Relaxed point defects in SnHf2O6 (P42/mnm)

Each is one defect in a periodic cell, named by the atoms that it adds and removes. Nearby atoms may have rearranged, and its site needn't be the most stable one. Unless it was free, the lattice is the bulk crystal's, which may come from another functional.

Hf in place of one O atom (Hf17O47Sn8, charge +5, atomic moments summing to 0.7 μB), loosely relaxed in r2SCAN:
72
Lattice="9.6336 0 0 0 9.6336 0 0 0 9.6462" pbc="T T T"
Sn 0.085 0.063 0.032
Sn 9.612 4.76 0.016
O 1.575 1.532 0.094
O 8.138 3.289 0.091
O 1.474 6.217 0.06
O 8.199 8.242 0.086
Hf 2.737 2.582 1.426
Hf 6.99 2.37 1.524
O 8.647 5.75 1.496
Hf 7.117 7.215 1.52
O 3.948 0.996 1.599
O 5.641 3.814 1.558
O 3.905 5.725 1.589
Hf 2.516 7.211 1.55
O 1.037 8.726 1.561
O 5.751 8.711 1.606
O 0.864 3.717 1.803
O 8.965 1.042 1.867
O 6.332 1.451 3.248
Hf 0.047 2.455 3.206
O 3.37 3.334 3.216
O 8.04 3.48 3.202
Hf 4.833 4.854 3.235
O 6.319 6.239 3.211
O 1.353 6.55 3.237
O 8.287 7.766 3.245
O 3.35 8.175 3.221
Hf 4.812 9.597 3.232
Hf 9.416 5.389 3.282
Hf 0.062 9.056 3.252
O 8.969 1.008 4.536
O 0.73 3.878 4.564
O 3.897 5.77 4.786
O 5.757 8.675 4.786
O 3.97 0.923 4.856
Sn 2.611 2.402 4.863
Sn 7.03 2.405 4.885
O 5.69 3.889 4.855
Sn 2.504 7.238 4.873
Sn 7.089 7.181 4.902
O 1.037 8.693 4.935
O 8.587 5.791 5.021
O 8.211 3.234 6.344
O 1.443 1.541 6.366
O 3.291 3.428 6.438
O 1.505 6.193 6.381
O 8.134 8.277 6.36
Hf 0.003 0.057 6.464
O 6.367 1.362 6.464
Hf 0.025 4.752 6.466
Hf 4.795 4.881 6.475
O 6.243 6.341 6.526
O 3.382 8.12 6.483
Hf 4.853 9.547 6.486
O 3.872 0.924 8.019
Hf 2.381 2.35 7.984
Hf 7.269 2.431 8.03
O 5.802 3.887 8.007
O 8.726 5.731 8.024
Hf 2.335 7.17 8.029
Hf 7.354 7.305 8.026
O 0.932 8.723 8.024
O 8.788 0.997 8.111
O 0.882 3.804 8.096
O 3.858 5.778 8.059
O 5.804 8.681 8.082
O 3.406 3.429 9.486
O 6.29 1.414 9.59
Sn 4.876 4.883 9.579
O 6.327 6.305 9.584
O 3.334 8.152 9.614
Sn 4.796 9.595 9.611

Hf in place of one O atom (Hf17O47Sn8, charge -1, atomic moments summing to 0.7 μB), loosely relaxed in r2SCAN:
72
Lattice="9.6336 0 0 0 9.6336 0 0 0 9.6462" pbc="T T T"
O 6.295 1.399 0.031
O 7.994 8.154 0.023
Sn 0.041 4.712 0.05
O 1.564 6.144 0.07
O 8.723 5.888 1.392
Hf 2.585 2.478 1.511
O 5.805 3.948 1.502
Hf 7.089 7.17 1.464
O 3.779 0.825 1.575
Hf 7.122 2.411 1.597
O 4.027 5.824 1.638
Hf 2.507 7.195 1.581
O 5.703 8.641 1.636
O 1.137 8.685 1.619
O 0.893 3.699 1.777
O 8.636 1.109 2.308
O 8.138 3.755 2.83
O 6.003 1.579 3.038
O 3.582 3.301 3.085
Hf 4.767 0.018 3.206
Hf 4.927 4.754 3.206
O 6.463 6.181 3.249
O 1.429 6.299 3.168
O 8.272 7.841 3.187
Hf 0.112 9.144 3.195
Hf 9.237 5.457 3.293
O 3.367 8.107 3.262
Hf 0.025 2.502 3.423
O 0.447 4.109 4.638
O 9.57 0.912 4.659
Sn 2.523 2.308 4.788
O 3.954 5.729 4.756
Sn 2.497 7.093 4.839
O 5.776 8.764 4.783
O 3.923 0.855 4.86
Sn 7.114 2.34 4.933
O 5.765 3.909 4.866
Sn 7.077 7.279 4.893
O 0.978 8.385 4.858
O 8.583 5.988 5.094
O 3.341 3.389 6.351
Hf 4.84 4.807 6.45
O 1.569 6.131 6.414
O 8.093 8.297 6.373
Hf 0.168 9.57 6.438
O 6.101 1.505 6.545
Hf 9.576 4.817 6.497
O 6.199 6.355 6.481
O 3.354 8.098 6.453
Hf 4.783 9.586 6.5
O 1.663 1.31 6.603
O 8.051 3.55 6.641
O 8.642 1.035 7.599
Hf 2.477 2.434 8.01
Hf 7.221 2.391 8.04
O 5.705 3.854 8.045
O 3.852 5.733 8.021
Hf 2.348 7.148 8.046
Hf 7.332 7.292 8.012
O 0.902 8.572 8.034
O 3.922 0.933 8.092
O 0.958 3.864 8.056
O 8.794 5.845 8.11
O 5.76 8.672 8.06
O 6.266 6.27 9.527
Sn 9.562 0.234 9.611
O 1.658 1.593 9.615
O 8.21 3.27 9.641
O 3.4 3.457 9.641
Sn 4.827 4.875 9.604
O 3.388 8.093 9.593
Sn 4.818 9.583 9.644

Sn in place of one O atom (Hf16O47Sn9, charge +2), loosely relaxed in r2SCAN:
72
Lattice="9.6336 0 0 0 9.6336 0 0 0 9.6462" pbc="T T T"
Sn 4.748 0.052 0
O 6.245 1.511 0
Sn 0.264 1.631 0.001
O 8.32 3.229 0.001
O 3.386 3.319 -0.001
Sn 4.86 4.787 0
Sn 9.591 4.946 0
O 6.188 6.312 0
O 8.071 8.024 0
O 3.298 8.17 0
Sn 0.351 8.623 0
O 3.801 0.994 1.595
O 5.769 3.9 1.608
O 0.983 4.002 1.565
O 3.846 5.626 1.592
O 8.629 5.783 1.609
Hf 7.118 7.244 1.632
O 5.682 8.735 1.588
O 8.733 1.087 1.673
Hf 7.136 2.388 1.664
Hf 2.567 2.647 1.737
Hf 2.544 7.173 1.709
O 1.006 8.475 1.98
O 1.461 1.556 3.135
Hf 4.781 0.032 3.236
Hf 9.625 0.04 3.22
O 6.259 1.489 3.245
O 8.12 3.412 3.207
Hf 9.599 4.861 3.227
O 8.09 8.256 3.186
O 3.386 3.398 3.34
Hf 4.874 4.865 3.271
O 1.559 6.176 3.256
O 6.277 6.328 3.265
O 3.437 8.107 3.254
O 3.79 0.937 4.823
O 8.704 0.995 4.824
Sn 2.307 2.388 4.822
Sn 7.265 2.447 4.824
O 0.849 3.848 4.824
O 5.791 3.89 4.822
O 3.922 5.791 4.824
O 8.72 5.858 4.824
Sn 2.373 7.227 4.824
Sn 7.243 7.332 4.824
O 0.966 8.751 4.823
O 5.745 8.767 4.823
O 3.388 3.397 6.305
Hf 4.78 0.032 6.41
Hf 9.626 0.041 6.427
O 6.258 1.489 6.402
O 8.117 3.414 6.44
Hf 4.875 4.864 6.375
Hf 9.599 4.861 6.419
O 1.559 6.176 6.392
O 6.277 6.329 6.381
O 3.437 8.107 6.392
O 1.462 1.557 6.509
O 8.09 8.258 6.462
O 1.01 8.478 7.666
Hf 2.567 2.646 7.908
Hf 2.545 7.173 7.938
O 8.735 1.091 7.974
Hf 7.136 2.388 7.982
O 5.769 3.899 8.038
O 8.63 5.783 8.038
Hf 7.118 7.244 8.015
O 3.801 0.993 8.051
O 0.981 3.999 8.081
O 3.846 5.626 8.054
O 5.682 8.735 8.058
O 1.285 6.573 9.645

Sn in place of one O atom (Hf16O47Sn9, charge +4), loosely relaxed in r2SCAN:
72
Lattice="9.6336 0 0 0 9.6336 0 0 0 9.6462" pbc="T T T"
Sn 0.039 0.052 0.021
O 6.236 1.47 0.033
Sn 4.777 9.614 0.01
O 1.549 1.522 0.105
O 3.283 8.172 0.063
O 8.201 8.186 0.059
Hf 2.575 2.706 1.446
O 8.708 1.033 1.533
Hf 7.195 2.512 1.55
Hf 2.328 7.085 1.538
Hf 7.205 7.112 1.53
O 5.741 8.64 1.538
O 0.965 3.899 1.587
O 5.662 3.868 1.597
O 3.819 5.709 1.563
O 8.704 5.734 1.599
O 3.854 0.932 1.758
O 0.921 8.795 1.775
Hf 9.008 0.062 3.24
Sn 2.199 0.311 3.152
O 6.611 1.278 3.231
O 3.283 3.39 3.232
O 8.136 3.365 3.215
Hf 9.615 4.799 3.227
Hf 4.799 4.869 3.231
O 1.479 6.267 3.227
O 6.247 6.277 3.209
O 3.307 8.24 3.21
O 7.902 8.158 3.236
Hf 5.184 9.514 3.243
O 3.884 0.908 4.643
O 0.907 8.809 4.593
O 0.922 3.871 4.833
O 5.701 3.87 4.784
O 8.687 5.744 4.793
O 3.867 5.77 4.841
Sn 2.355 7.153 4.839
O 8.7 1.049 4.932
Sn 7.216 2.502 4.863
Sn 2.501 2.602 4.906
Sn 7.181 7.109 4.874
O 5.745 8.608 4.924
O 1.56 1.436 6.333
O 6.215 1.495 6.388
O 1.395 6.344 6.437
O 3.233 8.24 6.359
O 8.23 8.158 6.364
Hf 0.049 9.631 6.434
Hf 4.768 0.013 6.452
O 3.395 3.361 6.508
O 8.106 3.399 6.461
Hf 4.854 4.841 6.465
Hf 9.582 4.836 6.46
O 6.327 6.261 6.489
O 8.74 0.958 8.022
Hf 2.334 2.349 8.005
Hf 7.178 2.362 8.021
O 0.902 3.841 8.027
O 5.766 3.881 8.045
O 3.891 5.828 8.016
Hf 2.421 7.266 8.016
Hf 7.294 7.327 8.02
O 5.734 8.714 8.022
O 3.827 0.902 8.077
O 8.696 5.796 8.054
O 0.975 8.776 8.085
O 3.388 3.416 9.488
O 8.127 3.358 9.623
Sn 9.599 4.801 9.611
Sn 4.855 4.877 9.586
O 1.42 6.294 9.597
O 6.303 6.302 9.584

Sn in place of one O atom (Hf16O47Sn9, charge +6), loosely relaxed in r2SCAN:
72
Lattice="9.6336 0 0 0 9.6336 0 0 0 9.6462" pbc="T T T"
Sn 0.043 0.109 0.016
O 6.187 1.465 0.04
O 3.277 8.129 0.121
O 8.243 8.207 0.073
O 1.55 1.58 0.156
Hf 2.615 2.799 1.394
O 8.712 1.073 1.528
Hf 7.182 2.522 1.533
Hf 2.336 6.957 1.521
Hf 7.224 7.109 1.518
O 5.744 8.658 1.508
O 5.643 3.857 1.585
O 0.993 3.95 1.588
O 3.744 5.566 1.56
O 8.705 5.738 1.594
O 3.715 0.898 1.839
O 0.966 8.952 1.848
Sn 2.372 0.04 3.144
Hf 8.953 0.104 3.233
O 6.605 1.289 3.227
O 3.257 3.316 3.25
O 8.124 3.365 3.206
Hf 4.848 4.829 3.233
Hf 9.585 4.795 3.23
O 6.229 6.286 3.2
O 3.444 8.025 3.211
O 7.814 8.226 3.233
Hf 5.283 9.469 3.237
O 1.416 6.332 3.251
O 3.701 0.861 4.539
O 0.967 9.047 4.48
O 0.933 3.886 4.825
O 5.702 3.858 4.791
O 8.671 5.74 4.789
O 8.681 1.077 4.936
Sn 7.212 2.511 4.869
O 3.853 5.641 4.853
Sn 2.411 7.024 4.867
Sn 7.191 7.114 4.875
Sn 2.558 2.709 4.995
O 5.743 8.618 4.952
O 1.569 1.488 6.305
O 3.212 8.222 6.316
O 8.283 8.174 6.34
Hf 0.051 0.058 6.446
O 6.151 1.503 6.37
O 1.365 6.356 6.45
O 8.088 3.395 6.469
Hf 9.553 4.829 6.469
Hf 4.906 4.855 6.498
O 6.344 6.292 6.496
Hf 4.756 9.62 6.478
O 3.472 3.342 6.602
O 8.743 0.985 8.009
Hf 2.317 2.336 8.023
Hf 7.143 2.356 8.012
O 0.893 3.833 8.018
O 3.902 5.863 8.009
Hf 2.404 7.284 8.022
Hf 7.339 7.351 8.015
O 5.728 8.709 8.002
O 3.766 0.833 8.092
O 5.807 3.908 8.06
O 8.68 5.797 8.053
O 1.016 8.852 8.095
O 3.429 3.42 9.427
O 8.114 3.346 9.611
Sn 9.579 4.785 9.598
Sn 4.872 4.894 9.568
O 1.388 6.295 9.563
O 6.3 6.341 9.581
Sn 4.762 9.581 9.637

Sn in place of one O atom (Hf16O47Sn9, charge -2), loosely relaxed in r2SCAN:
72
Lattice="9.6336 0 0 0 9.6336 0 0 0 9.6462" pbc="T T T"
O 8.115 3.041 0.005
O 1.53 6.446 0.041
O 1.63 1.804 0.09
O 8.134 8.047 0.057
Hf 2.743 2.637 1.486
Hf 7.122 7.169 1.526
O 3.835 0.913 1.638
Hf 7.105 2.341 1.572
O 5.846 3.991 1.573
O 3.865 5.729 1.593
O 8.489 5.699 1.65
Hf 2.485 7.289 1.557
O 5.734 8.712 1.604
O 1.092 8.737 1.785
O 8.367 0.804 1.962
O 1.172 3.847 2.167
O 3.71 3.218 3.16
O 8.21 3.304 3.186
Hf 4.841 4.851 3.222
Hf 9.533 5.183 3.219
O 1.44 6.432 3.22
O 6.17 6.366 3.236
O 8.103 7.946 3.22
Hf 9.501 9.268 3.175
Hf 4.838 9.621 3.235
O 6.135 1.577 3.291
O 3.463 8.099 3.257
Sn 0.449 2.289 3.403
O 0.57 3.924 4.718
O 8.711 1.02 4.78
Sn 7.152 2.431 4.846
O 5.847 4.012 4.828
O 3.813 5.692 4.818
O 8.562 5.831 4.847
Sn 2.451 7.259 4.834
O 0.999 8.736 4.786
O 5.823 8.737 4.815
O 3.91 0.754 4.861
Sn 7.104 7.199 4.858
Sn 2.711 2.386 4.956
O 1.462 6.272 6.338
O 8.147 8.17 6.338
O 6.142 1.527 6.375
O 8.077 3.368 6.424
Hf 9.569 4.825 6.411
O 3.417 8.1 6.432
Hf 0.025 9.631 6.431
O 3.623 3.258 6.537
Hf 4.848 4.879 6.456
O 6.202 6.388 6.476
Hf 4.857 9.563 6.478
O 1.532 1.319 6.63
O 8.475 0.911 7.725
O 1.1 3.842 7.654
O 0.878 8.547 7.86
O 3.887 0.878 8.04
Hf 2.439 2.393 8.02
Hf 7.165 2.38 8.016
O 5.844 3.982 8.033
O 8.643 5.74 7.955
O 3.842 5.751 8.023
Hf 2.33 7.198 8.017
Hf 7.363 7.294 8.027
O 5.836 8.726 8.068
Sn 9.595 0.171 9.644
O 6.138 1.469 9.641
O 3.545 3.434 9.558
Sn 0.096 4.642 9.613
Sn 4.891 4.908 9.604
O 6.218 6.37 9.552
O 3.381 8.186 9.592
Sn 4.799 9.604 9.637

Sn in place of one O atom (Hf16O47Sn9, charge -4), loosely relaxed in r2SCAN:
72
Lattice="9.6336 0 0 0 9.6336 0 0 0 9.6462" pbc="T T T"
Sn 0.019 4.698 0.038
O 8.12 3.275 0.102
O 6.398 6.373 0.085
O 2.225 1.683 0.292
O 4.743 1.469 1.475
Hf 3.162 3.043 1.509
Hf 6.834 2.267 1.597
O 1.118 3.912 1.642
O 5.445 3.922 1.596
O 8.653 5.608 1.589
O 3.701 5.749 1.57
Hf 7.579 7.345 1.599
O 5.812 8.67 1.583
Hf 2.09 7.292 1.671
O 8.302 0.892 1.826
O 0.081 7.98 1.818
Sn 2.138 0.525 2.096
O 6.349 6.287 3.122
O 8.051 3.348 3.15
Hf 9.607 4.705 3.227
Hf 4.785 9.603 3.164
Hf 4.721 5.135 3.28
O 1.473 6.197 3.312
O 3.467 7.877 3.286
Hf 9.295 9.583 3.259
O 6.231 1.452 3.411
O 3.404 3.566 3.41
O 7.869 8.238 3.413
Sn 2.255 2.215 4.723
O 0.899 8.693 4.748
O 3.964 0.841 4.812
Sn 7.195 2.486 4.825
O 5.768 4.009 4.767
O 8.662 5.785 4.793
O 8.683 1.02 4.871
O 0.783 3.928 4.869
Sn 7.101 7.118 4.868
Sn 2.374 7.236 4.876
O 5.666 8.574 4.866
O 3.895 5.826 4.995
Hf 4.828 0.01 6.389
O 6.202 1.587 6.419
O 8.103 3.446 6.382
Hf 9.604 4.855 6.43
O 1.488 6.222 6.44
O 8.122 8.115 6.392
O 3.252 8.252 6.448
Hf 0.012 9.594 6.442
O 3.376 3.283 6.457
Hf 4.808 4.693 6.453
O 6.319 6.177 6.462
O 1.458 1.296 6.797
O 8.583 0.974 7.797
O 3.99 5.937 7.936
O 0.818 8.487 7.905
Hf 7.274 2.475 8.031
Hf 7.249 7.218 8.014
O 5.712 8.59 7.996
O 3.979 0.931 8.06
Hf 2.488 2.392 8.06
O 0.863 3.782 8.053
O 5.835 3.989 8.101
O 8.678 5.705 8.116
Hf 2.385 7.258 8.062
O 3.449 3.75 9.318
O 6.445 1.327 9.427
O 8.056 8.271 9.501
Sn 9.552 0.131 9.631
Sn 4.879 5.125 9.598
O 1.434 6.256 9.623
O 3.323 8.143 9.638
Sn 4.885 9.572 9.619

Sn in place of one O atom (Hf16O47Sn9, charge +3, atomic moments summing to 0.8 μB), loosely relaxed in r2SCAN:
72
Lattice="9.6336 0 0 0 9.6336 0 0 0 9.6462" pbc="T T T"
Sn 4.754 0.045 0
O 6.239 1.509 0
Sn 0.218 1.722 0.001
O 8.313 3.228 0.001
O 3.376 3.316 -0.001
Sn 4.864 4.784 0
Sn 9.587 4.955 -0.001
O 6.209 6.306 0
O 8.068 8.064 0
O 3.301 8.172 0.001
Sn 0.336 8.564 0
O 0.961 3.948 1.54
O 3.81 0.985 1.599
O 8.722 1.048 1.625
O 5.765 3.894 1.61
O 3.856 5.639 1.587
O 8.641 5.791 1.607
Hf 7.11 7.237 1.641
O 5.678 8.724 1.592
Hf 7.114 2.376 1.673
Hf 2.587 2.627 1.748
Hf 2.574 7.181 1.71
O 1.035 8.567 1.885
O 1.455 1.559 3.139
Hf 4.785 0.024 3.243
Hf 9.619 0.056 3.226
O 8.132 3.39 3.197
Hf 9.596 4.847 3.226
O 1.528 6.21 3.224
O 8.116 8.249 3.178
O 6.262 1.48 3.253
O 3.391 3.401 3.336
Hf 4.878 4.868 3.274
O 6.282 6.332 3.268
O 3.415 8.116 3.265
O 3.794 0.939 4.822
O 8.709 0.999 4.824
Sn 2.314 2.39 4.822
Sn 7.263 2.45 4.823
O 0.871 3.864 4.823
O 5.797 3.898 4.823
O 3.905 5.786 4.824
O 8.715 5.836 4.823
Sn 2.355 7.214 4.824
Sn 7.26 7.333 4.824
O 0.95 8.743 4.823
O 5.752 8.757 4.823
O 3.393 3.399 6.309
Hf 4.784 0.025 6.403
Hf 9.619 0.056 6.422
O 6.262 1.48 6.393
O 8.129 3.391 6.448
Hf 9.595 4.848 6.419
Hf 4.879 4.868 6.372
O 1.528 6.21 6.425
O 6.281 6.332 6.378
O 3.414 8.117 6.382
O 1.457 1.559 6.505
O 8.116 8.25 6.469
O 1.038 8.57 7.762
Hf 2.587 2.626 7.897
Hf 2.575 7.181 7.937
O 3.81 0.985 8.047
O 8.724 1.051 8.022
Hf 7.115 2.376 7.974
O 5.764 3.893 8.036
O 8.64 5.79 8.039
Hf 7.11 7.237 8.006
O 0.959 3.943 8.106
O 3.856 5.639 8.059
O 5.678 8.724 8.055
O 1.277 6.586 9.645

Sn in place of one O atom (Hf16O47Sn9, charge +5, atomic moments summing to 0.7 μB), loosely relaxed in r2SCAN:
72
Lattice="9.6336 0 0 0 9.6336 0 0 0 9.6462" pbc="T T T"
Sn 0.038 0.073 0.019
O 6.21 1.469 0.037
Sn 4.767 9.601 0
O 1.547 1.54 0.127
O 3.281 8.157 0.082
O 8.223 8.192 0.067
Hf 2.584 2.739 1.42
O 8.71 1.046 1.534
Hf 7.187 2.517 1.543
Hf 2.336 7.037 1.531
Hf 7.213 7.107 1.523
O 5.747 8.648 1.517
O 0.973 3.914 1.586
O 5.657 3.869 1.593
O 3.791 5.657 1.564
O 8.701 5.733 1.597
O 3.796 0.91 1.799
O 0.952 8.856 1.814
Hf 8.999 0.072 3.233
Sn 2.291 0.193 3.16
O 6.592 1.291 3.229
O 3.269 3.352 3.241
O 8.133 3.362 3.211
Hf 9.603 4.796 3.226
Hf 4.818 4.854 3.233
O 1.454 6.288 3.234
O 6.233 6.288 3.206
O 3.374 8.145 3.211
O 7.86 8.194 3.233
Hf 5.236 9.482 3.233
O 0.953 8.889 4.548
O 3.79 0.885 4.592
O 0.925 3.876 4.831
O 5.702 3.869 4.787
O 3.858 5.716 4.847
O 8.678 5.742 4.788
Sn 2.376 7.101 4.849
O 8.7 1.057 4.924
Sn 7.214 2.504 4.863
Sn 7.186 7.113 4.873
O 5.746 8.617 4.939
Sn 2.531 2.664 4.957
O 1.565 1.459 6.311
O 3.229 8.229 6.343
Hf 0.044 0.025 6.444
O 6.183 1.502 6.376
O 1.375 6.353 6.441
O 8.257 8.164 6.351
Hf 4.762 0 6.466
O 8.099 3.395 6.463
Hf 9.565 4.835 6.464
Hf 4.878 4.854 6.479
O 6.335 6.279 6.493
O 3.431 3.358 6.56
O 8.739 0.97 8.016
Hf 2.323 2.341 8.013
Hf 7.158 2.363 8.018
O 0.899 3.839 8.021
O 3.893 5.843 8.016
Hf 2.412 7.272 8.017
Hf 7.312 7.339 8.019
O 5.733 8.717 8.012
O 3.801 0.877 8.082
O 5.782 3.896 8.053
O 8.686 5.796 8.054
O 0.994 8.813 8.088
O 3.401 3.416 9.467
O 8.122 3.351 9.617
Sn 9.59 4.794 9.605
Sn 4.859 4.885 9.581
O 1.403 6.299 9.586
O 6.301 6.321 9.579

Sn in place of one O atom (Hf16O47Sn9, charge -3, atomic moments summing to 0.8 μB), loosely relaxed in r2SCAN:
72
Lattice="9.6336 0 0 0 9.6336 0 0 0 9.6462" pbc="T T T"
Sn 9.556 0.125 0
Sn 0.02 4.691 0.038
O 8.113 3.28 0.111
O 6.409 6.355 0.086
O 3.262 8.21 0.066
O 2.172 1.719 0.327
O 4.727 1.439 1.462
Hf 3.172 3.067 1.49
Hf 6.842 2.261 1.588
O 1.135 3.92 1.645
O 5.437 3.9 1.59
O 8.67 5.6 1.599
O 3.684 5.715 1.566
Hf 7.576 7.324 1.589
O 5.795 8.655 1.584
Hf 2.068 7.27 1.678
O 8.309 0.888 1.826
O 0.085 7.973 1.821
Sn 2.1 0.588 2.217
O 8.048 3.343 3.149
O 6.358 6.269 3.121
Hf 9.609 4.684 3.23
Hf 4.808 9.596 3.172
Hf 4.739 5.113 3.28
O 1.476 6.184 3.32
O 3.434 7.917 3.258
Hf 9.265 9.558 3.272
O 6.225 1.456 3.409
O 3.409 3.561 3.417
O 7.842 8.224 3.405
Sn 2.302 2.261 4.743
O 0.887 8.686 4.748
O 3.938 0.86 4.825
Sn 7.191 2.487 4.829
O 5.758 4.004 4.782
O 8.686 5.765 4.799
O 8.679 1.018 4.866
O 0.826 3.873 4.872
Sn 7.104 7.105 4.87
Sn 2.372 7.241 4.876
O 5.661 8.584 4.86
O 3.903 5.843 4.972
Hf 4.827 0.011 6.392
O 6.211 1.575 6.428
O 3.34 3.289 6.423
O 8.115 3.446 6.374
Hf 9.625 4.845 6.435
O 8.123 8.12 6.391
O 3.258 8.25 6.443
Hf 0.01 9.604 6.438
Hf 4.791 4.71 6.453
O 1.499 6.226 6.457
O 6.309 6.18 6.457
O 1.496 1.347 6.634
O 8.639 1.014 7.806
O 0.854 8.536 7.896
Hf 7.286 2.486 8.025
O 3.992 5.957 7.955
Hf 7.251 7.209 8.011
O 5.695 8.576 7.998
O 3.945 0.916 8.064
Hf 2.466 2.369 8.062
O 0.859 3.756 8.059
O 5.837 3.993 8.079
O 8.688 5.698 8.106
Hf 2.398 7.283 8.073
O 3.471 3.721 9.278
O 6.455 1.323 9.415
O 8.05 8.269 9.497
Sn 4.889 5.112 9.592
O 1.436 6.256 9.618
Sn 4.901 9.573 9.613
